Relaxed structures: Pna21 CdP2(010) on P21/c TaON(100)

1 cell of CdP2(010) on 2 of TaON(100), with [001] along [001]; the film is strained by +1.5% and +0.1% in the plane and −0.8% along its normal. The learned potential PET-MAD placed the film on the substrate, for up to three pairs of terminations. DFT then relaxed up to 6 Å on each side of the interface, with the rest of the substrate held and the rest of the film rigid, and the same atoms of each slab alone.

The interface (14 Cd, 32 N, 32 O, 28 P and 32 Ta atoms), relaxed in r2SCAN+rVV10:
138
Lattice="0 5.1739 0 -10.0627 0 0 0 0 53.76" pbc="T T F"
O -8.894 0.209 6.961
O -3.862 0.209 6.961
O -8.714 2.797 6.961
O -3.683 2.797 6.961
Ta -7.905 1.401 8.103
Ta -2.874 1.401 8.103
Ta -9.705 3.987 8.106
Ta -4.674 3.987 8.106
N -6.296 0.172 8.694
N -1.264 0.172 8.694
N -6.283 2.757 8.696
N -1.252 2.757 8.696
N -8.768 0.059 9.448
N -3.737 0.059 9.448
N -8.843 2.645 9.449
N -3.812 2.645 9.449
Ta -5.309 1.399 10.063
Ta -0.277 1.399 10.063
Ta -7.27 3.986 10.061
Ta -2.238 3.986 10.061
O -6.667 2.288 11.189
O -1.636 2.288 11.189
O -5.911 4.875 11.188
O -0.88 4.875 11.188
O -9.205 1.373 11.842
O -4.174 1.373 11.842
O -8.403 3.96 11.84
O -3.372 3.96 11.84
Ta -7.772 2.242 12.945
Ta -2.74 2.242 12.945
Ta -9.838 4.829 12.945
Ta -4.807 4.829 12.945
N -6.321 0.995 13.676
N -1.29 0.995 13.676
N -6.257 3.582 13.676
N -1.226 3.582 13.676
N -8.773 0.886 14.236
N -3.742 0.886 14.236
N -8.837 3.473 14.236
N -3.805 3.473 14.236
Ta -5.256 2.226 14.967
Ta -0.225 2.226 14.967
Ta -7.322 4.813 14.967
Ta -2.291 4.813 14.967
O -5.895 0.496 16.091
O -0.864 0.496 16.091
O -6.683 3.083 16.091
O -1.652 3.083 16.091
O -9.199 2.208 16.709
O -4.168 2.208 16.709
O -8.411 4.795 16.709
O -3.379 4.795 16.709
Ta -9.838 0.478 17.833
Ta -4.807 0.478 17.833
Ta -7.772 3.065 17.833
Ta -2.74 3.065 17.833
N -6.321 1.818 18.564
N -1.29 1.818 18.564
N -6.257 4.405 18.564
N -1.226 4.405 18.564
N -8.773 1.709 19.124
N -3.742 1.709 19.124
N -8.837 4.296 19.124
N -3.805 4.296 19.124
Ta -7.322 0.463 19.855
Ta -2.291 0.463 19.855
Ta -5.256 3.049 19.855
Ta -0.225 3.049 19.855
O -5.885 1.325 20.966
O -0.861 1.331 20.977
O -6.688 3.914 20.971
O -1.654 3.916 20.973
O -8.427 0.438 21.61
O -3.39 0.437 21.61
O -9.179 3.023 21.617
O -4.149 3.027 21.609
Ta -9.785 1.324 22.739
Ta -4.777 1.321 22.726
Ta -7.81 3.913 22.742
Ta -2.775 3.908 22.728
N -6.265 0.074 23.34
N -6.323 2.652 23.338
N -1.218 0.066 23.362
N -1.27 2.671 23.362
N -8.79 2.573 24.133
N -3.748 2.575 24.093
N -8.827 5.164 24.105
N -3.785 5.159 24.095
Ta -2.196 1.342 24.64
Ta -7.173 1.363 24.713
Ta -5.389 3.944 24.691
Ta -0.32 3.931 24.716
O -6.152 2.52 25.832
O -6.342 5.119 25.837
O -1.137 2.454 25.855
O -1.435 5.079 25.865
Cd -0.177 1.047 27.481
P -8.596 4.325 27.79
P -9.878 2.981 29.019
P -7.363 0.381 29.156
Cd -1.994 3.596 30.111
P -8.576 1.842 30.327
P -3.846 1.882 30.416
Cd -7.033 3.836 31.076
P -2.459 0.496 31.485
P -4.824 2.981 32.029
Cd -0.102 1.161 32.287
P -3.578 4.556 32.984
P -8.555 4.532 33.165
Cd -5.173 1.192 33.876
P -9.84 2.997 34.094
P -7.449 0.406 34.721
Cd -2.058 3.771 34.939
P -8.713 1.982 35.628
P -3.679 1.978 35.863
Cd -7.084 3.768 36.556
P -2.415 0.406 36.775
P -4.805 2.995 37.4
Cd -0.137 1.195 37.616
P -3.555 4.564 38.312
P -8.588 4.563 38.542
Cd -5.173 1.192 39.237
P -9.84 2.997 39.456
P -7.449 0.406 40.082
Cd -2.058 3.771 40.3
P -8.713 1.982 40.989
P -3.638 1.953 41.185
Cd -7.104 3.757 41.903
P -2.411 0.378 42.163
P -4.778 3.04 42.679
Cd -0.167 1.255 43.035
P -8.661 4.491 43.842
P -3.426 4.457 43.752
Cd -5.268 1.006 44.125
P -9.992 3.045 44.903
P -7.468 0.481 45.267
P -8.953 1.775 46.344
Cd -7.397 3.648 46.741

The strained slab of Pna21 CdP2(010) alone (14 Cd and 28 P atoms), relaxed in r2SCAN+rVV10:
42
Lattice="0 5.1739 0 -10.0627 0 0 0 0 33.6" pbc="T T F"
Cd -9.826 1.109 7.194
P -8.318 4.373 7.527
P -9.821 3.125 8.623
P -7.286 0.491 8.97
Cd -1.979 3.621 9.797
P -8.655 1.938 10.047
P -3.808 1.894 10.133
Cd -7.055 3.868 10.847
P -2.447 0.497 11.224
P -4.821 2.989 11.735
Cd -0.116 1.197 12.032
P -3.593 4.569 12.708
P -8.566 4.573 12.898
Cd -5.18 1.225 13.607
P -9.848 3.03 13.825
P -7.456 0.439 14.452
Cd -2.065 3.804 14.67
P -8.72 2.015 15.359
P -3.687 2.012 15.594
Cd -7.091 3.801 16.287
P -2.422 0.439 16.506
P -4.812 3.028 17.131
Cd -0.144 1.228 17.347
P -3.562 4.597 18.044
P -8.595 4.596 18.273
Cd -5.18 1.225 18.968
P -9.848 3.03 19.187
P -7.456 0.439 19.813
Cd -2.065 3.804 20.031
P -8.72 2.015 20.721
P -3.645 1.986 20.916
Cd -7.111 3.79 21.634
P -2.418 0.411 21.894
P -4.785 3.073 22.41
Cd -0.174 1.288 22.767
P -3.434 4.49 23.483
P -8.668 4.524 23.573
Cd -5.275 1.04 23.856
P -9.999 3.078 24.634
P -7.475 0.514 24.998
P -8.96 1.808 26.076
Cd -7.404 3.681 26.472
